Relaxed crystal structures

ScMn3Si (P4/nmm), relaxed in r2SCAN:
{"group": "P4/nmm", "origin": 2, "cell": {"a": 3.84, "c": 21.317}, "sites": [["Sc", "2c", 0.25, 0.25, 0.11], ["Sc", "2c", 0.25, 0.25, 0.7912], ["Mn", "2a", 0.75, 0.25, 0], ["Mn", "2b", 0.75, 0.25, 0.5], ["Mn", "2c", 0.25, 0.25, 0.4101], ["Mn", "2c", 0.25, 0.25, 0.5905], ["Mn", "4f", 0.75, 0.25, 0.3204], ["Si", "2c", 0.25, 0.25, 0.2427], ["Si", "2c", 0.25, 0.25, 0.9243]]}

ScMn3Si (Fm-3m), relaxed in r2SCAN:
{"group": "Fm-3m", "cell": {"a": 12.229}, "sites": [["Sc", "24e", 0.2199, 0, 0], ["Mn", "32f", 0.1698, 0.1698, 0.1698], ["Mn", "32f", 0.3755, 0.3755, 0.3755], ["Mn", "4a", 0, 0, 0], ["Mn", "4b", 0.5, 0.5, 0.5], ["Si", "24d", 0, 0.25, 0.25]]}

ScMn3Si (P4/nmm), relaxed in r2SCAN:
{"group": "P4/nmm", "origin": 2, "cell": {"a": 3.826, "c": 10.76}, "sites": [["Sc", "2c", 0.25, 0.25, 0.1004], ["Si", "2c", 0.25, 0.25, 0.8369], ["Mn", "4f", 0.75, 0.25, 0.3189], ["Mn", "2c", 0.25, 0.25, 0.5012]]}

ScMnSi (P4/nmm), relaxed in r2SCAN:
{"group": "P4/nmm", "origin": 2, "cell": {"a": 3.839, "c": 6.803}, "sites": [["Sc", "2c", 0.25, 0.25, 0.3457], ["Mn", "2a", 0.75, 0.25, 0], ["Si", "2c", 0.25, 0.25, 0.7624]]}

ScMn3Si (Pnma), relaxed in r2SCAN:
{"group": "Pnma", "cell": {"a": 6.534, "b": 3.884, "c": 12.503}, "sites": [["Sc", "4c", 0.0739, 0.75, 0.2033], ["Si", "4c", 0.3755, 0.25, 0.1786], ["Mn", "4c", 0.7529, 0.25, 0.1261], ["Mn", "4c", 0.4541, 0.75, 0.058], ["Mn", "4c", 0.1295, 0.25, 0.0216]]}

ScMn3Si (P21/m), relaxed in r2SCAN:
{"group": "P2_1/m", "cell": {"a": 6.55, "b": 3.962, "c": 48.838, "beta": 91.79}, "sites": [["Mn", "2e", 0.1425, 0.25, 0.009], ["Si", "2e", 0.7685, 0.25, 0.0197], ["Sc", "2e", 0.4745, 0.75, 0.0287], ["Sc", "2e", 0.9752, 0.75, 0.05], ["Si", "2e", 0.2694, 0.25, 0.0595], ["Mn", "2e", 0.6463, 0.25, 0.0686], ["Mn", "2e", 0.3619, 0.75, 0.0883], ["Si", "2e", 0.7388, 0.75, 0.0973], ["Sc", "2e", 0.0329, 0.25, 0.1068], ["Sc", "2e", 0.5341, 0.25, 0.1282], ["Si", "2e", 0.2401, 0.75, 0.1371], ["Mn", "2e", 0.866, 0.75, 0.1479], ["Mn", "2e", 0.151, 0.25, 0.1659], ["Si", "2e", 0.7769, 0.25, 0.1768], ["Sc", "2e", 0.4834, 0.75, 0.1855], ["Sc", "2e", -0.0161, 0.75, 0.2072], ["Si", "2e", 0.2788, 0.25, 0.2162], ["Mn", "2e", 0.655, 0.25, 0.2259], ["Mn", "2e", 0.3717, 0.75, 0.2446], ["Si", "2e", 0.7471, 0.75, 0.2546], ["Sc", "2e", 0.0402, 0.25, 0.263], ["Sc", "2e", 0.5464, 0.25, 0.286], ["Si", "2e", 0.2466, 0.75, 0.2925], ["Mn", "2e", 0.8718, 0.75, 0.3067], ["Mn", "2e", 0.1707, 0.25, 0.3221], ["Mn", "2e", 0.4893, 0.75, 0.3337], ["Mn", "2e", 0.7932, 0.25, 0.3423], ["Mn", "2e", 0.1045, 0.75, 0.3543], ["Mn", "2e", 0.421, 0.25, 0.3673], ["Mn", "2e", 0.7329, 0.75, 0.3786], ["Mn", "2e", 0.0405, 0.25, 0.3898], ["Mn", "2e", 0.3512, 0.75, 0.4013], ["Mn", "2e", 0.6653, 0.25, 0.4129], ["Mn", "2e", 0.9766, 0.75, 0.425], ["Mn", "2e", 0.2883, 0.25, 0.4361], ["Mn", "2e", 0.5984, 0.75, 0.4477], ["Mn", "2e", 0.9108, 0.25, 0.4593], ["Mn", "2e", 0.2225, 0.75, 0.471], ["Mn", "2e", 0.533, 0.25, 0.4827], ["Mn", "2e", 0.845, 0.75, 0.494]]}

ScMn3Si (Pm), relaxed in r2SCAN:
{"group": "Pm", "cell": {"a": 7.725, "b": 4.033, "c": 40.689, "beta": 92.55}, "sites": [["Sc", "1a", 0, 0, 0], ["Sc", "1a", 0.0153, 0, 0.56], ["Sc", "1a", 0.0401, 0, 0.1579], ["Sc", "1a", 0.0784, 0, 0.3187], ["Sc", "1a", 0.1361, 0, 0.4806], ["Sc", "1a", 0.8891, 0, 0.0778], ["Sc", "1a", 0.9286, 0, 0.2383], ["Sc", "1a", 0.9679, 0, 0.3994], ["Sc", "1b", 0.4073, 0.5, 0.1505], ["Sc", "1b", 0.4451, 0.5, 0.311], ["Sc", "1b", 0.4912, 0.5, 0.4714], ["Sc", "1b", 0.5177, 0.5, 0.0706], ["Sc", "1b", 0.5414, 0.5, 0.6284], ["Sc", "1b", 0.5568, 0.5, 0.2308], ["Sc", "1b", 0.5958, 0.5, 0.3912], ["Sc", "1b", 0.6515, 0.5, 0.5504], ["Mn", "1a", 0.1056, 0, 0.7009], ["Mn", "1a", 0.1292, 0, 0.6314], ["Mn", "1a", 0.1539, 0, 0.7692], ["Mn", "1a", 0.2012, 0, 0.8366], ["Mn", "1a", 0.2408, 0, 0.9041], ["Mn", "1a", 0.2733, 0, 0.0974], ["Mn", "1a", 0.3115, 0, 0.2582], ["Mn", "1a", 0.3236, 0, 0.9665], ["Mn", "1a", 0.3515, 0, 0.4184], ["Mn", "1a", 0.3862, 0, 0.5805], ["Mn", "1a", 0.4272, 0, 0.6802], ["Mn", "1a", 0.4741, 0, 0.748], ["Mn", "1a", 0.5173, 0, 0.8138], ["Mn", "1a", 0.5573, 0, 0.8803], ["Mn", "1a", 0.6185, 0, 0.0131], ["Mn", "1a", 0.6212, 0, 0.9432], ["Mn", "1a", 0.666, 0, 0.1778], ["Mn", "1a", 0.7051, 0, 0.3387], ["Mn", "1a", 0.7609, 0, 0.4987], ["Mn", "1a", 0.7802, 0, 0.6587], ["Mn", "1a", 0.7926, 0, 0.7259], ["Mn", "1a", 0.8342, 0, 0.7921], ["Mn", "1a", 0.8792, 0, 0.8596], ["Mn", "1a", 0.9311, 0, 0.9265], ["Mn", "1b", 0.0178, 0.5, 0.8145], ["Mn", "1b", 0.0629, 0.5, 0.8807], ["Mn", "1b", 0.1097, 0.5, 0.9487], ["Mn", "1b", 0.1367, 0.5, 0.0498], ["Mn", "1b", 0.1736, 0.5, 0.2109], ["Mn", "1b", 0.2128, 0.5, 0.3718], ["Mn", "1b", 0.2287, 0.5, 0.6617], ["Mn", "1b", 0.2695, 0.5, 0.5359], ["Mn", "1b", 0.2943, 0.5, 0.7248], ["Mn", "1b", 0.3341, 0.5, 0.792], ["Mn", "1b", 0.3707, 0.5, 0.0004], ["Mn", "1b", 0.3808, 0.5, 0.8594], ["Mn", "1b", 0.4315, 0.5, 0.9268], ["Mn", "1b", 0.6066, 0.5, 0.7019], ["Mn", "1b", 0.655, 0.5, 0.769], ["Mn", "1b", 0.7, 0.5, 0.8362], ["Mn", "1b", 0.7451, 0.5, 0.9024], ["Mn", "1b", 0.7459, 0.5, 0.9697], ["Mn", "1b", 0.7809, 0.5, 0.1302], ["Mn", "1b", 0.8197, 0.5, 0.2914], ["Mn", "1b", 0.8606, 0.5, 0.4525], ["Mn", "1b", 0.9016, 0.5, 0.6156], ["Mn", "1b", 0.9184, 0.5, 0.6835], ["Mn", "1b", 0.9764, 0.5, 0.748], ["Si", "1a", 0.3152, 0, 0.0361], ["Si", "1a", 0.3532, 0, 0.1974], ["Si", "1a", 0.3915, 0, 0.3576], ["Si", "1a", 0.4478, 0, 0.5194], ["Si", "1a", 0.594, 0, 0.1172], ["Si", "1a", 0.6336, 0, 0.2777], ["Si", "1a", 0.6704, 0, 0.4379], ["Si", "1a", 0.7191, 0, 0.5977], ["Si", "1b", 0.0945, 0.5, 0.111], ["Si", "1b", 0.1315, 0.5, 0.2717], ["Si", "1b", 0.1759, 0.5, 0.433], ["Si", "1b", 0.2085, 0.5, 0.5961], ["Si", "1b", 0.8128, 0.5, 0.0309], ["Si", "1b", 0.8521, 0.5, 0.1913], ["Si", "1b", 0.8922, 0.5, 0.3523], ["Si", "1b", 0.9526, 0.5, 0.5129]]}

ScMn3Si (C2/m), relaxed in r2SCAN:
{"group": "C2/m", "cell": {"a": 35.363, "b": 5.113, "c": 5.022, "beta": 98.54}, "sites": [["Sc", "4i", 0.5252, 0, 0.7809], ["Sc", "4i", 0.0772, 0, 0.834], ["Sc", "4i", 0.1288, 0, 0.3746], ["Mn", "4i", 0.678, 0, 0.4124], ["Mn", "4i", 0.7252, 0, 0.9856], ["Si", "2a", 0, 0, 0], ["Si", "2c", 0, 0, 0.5], ["Mn", "8j", 0.0509, 0.2486, 0.3063], ["Si", "4i", 0.6013, 0, 0.0979], ["Mn", "4i", 0.6024, 0, 0.5951], ["Mn", "8j", 0.1528, 0.2501, 0.8949], ["Mn", "4i", 0.2026, 0, 0.1988], ["Si", "4i", 0.2027, 0, 0.7059], ["Mn", "4f", 0.25, 0.25, 0.5]]}

ScMn3Si (Cmcm), relaxed in r2SCAN:
{"group": "Cmcm", "cell": {"a": 4.082, "b": 19.239, "c": 3.852}, "sites": [["Sc", "4c", 0, 0.3508, 0.25], ["Si", "4c", 0, 0.1541, 0.25], ["Mn", "4c", 0, 0.7519, 0.25], ["Mn", "4c", 0, 0.951, 0.25], ["Mn", "4c", 0, 0.5468, 0.25]]}
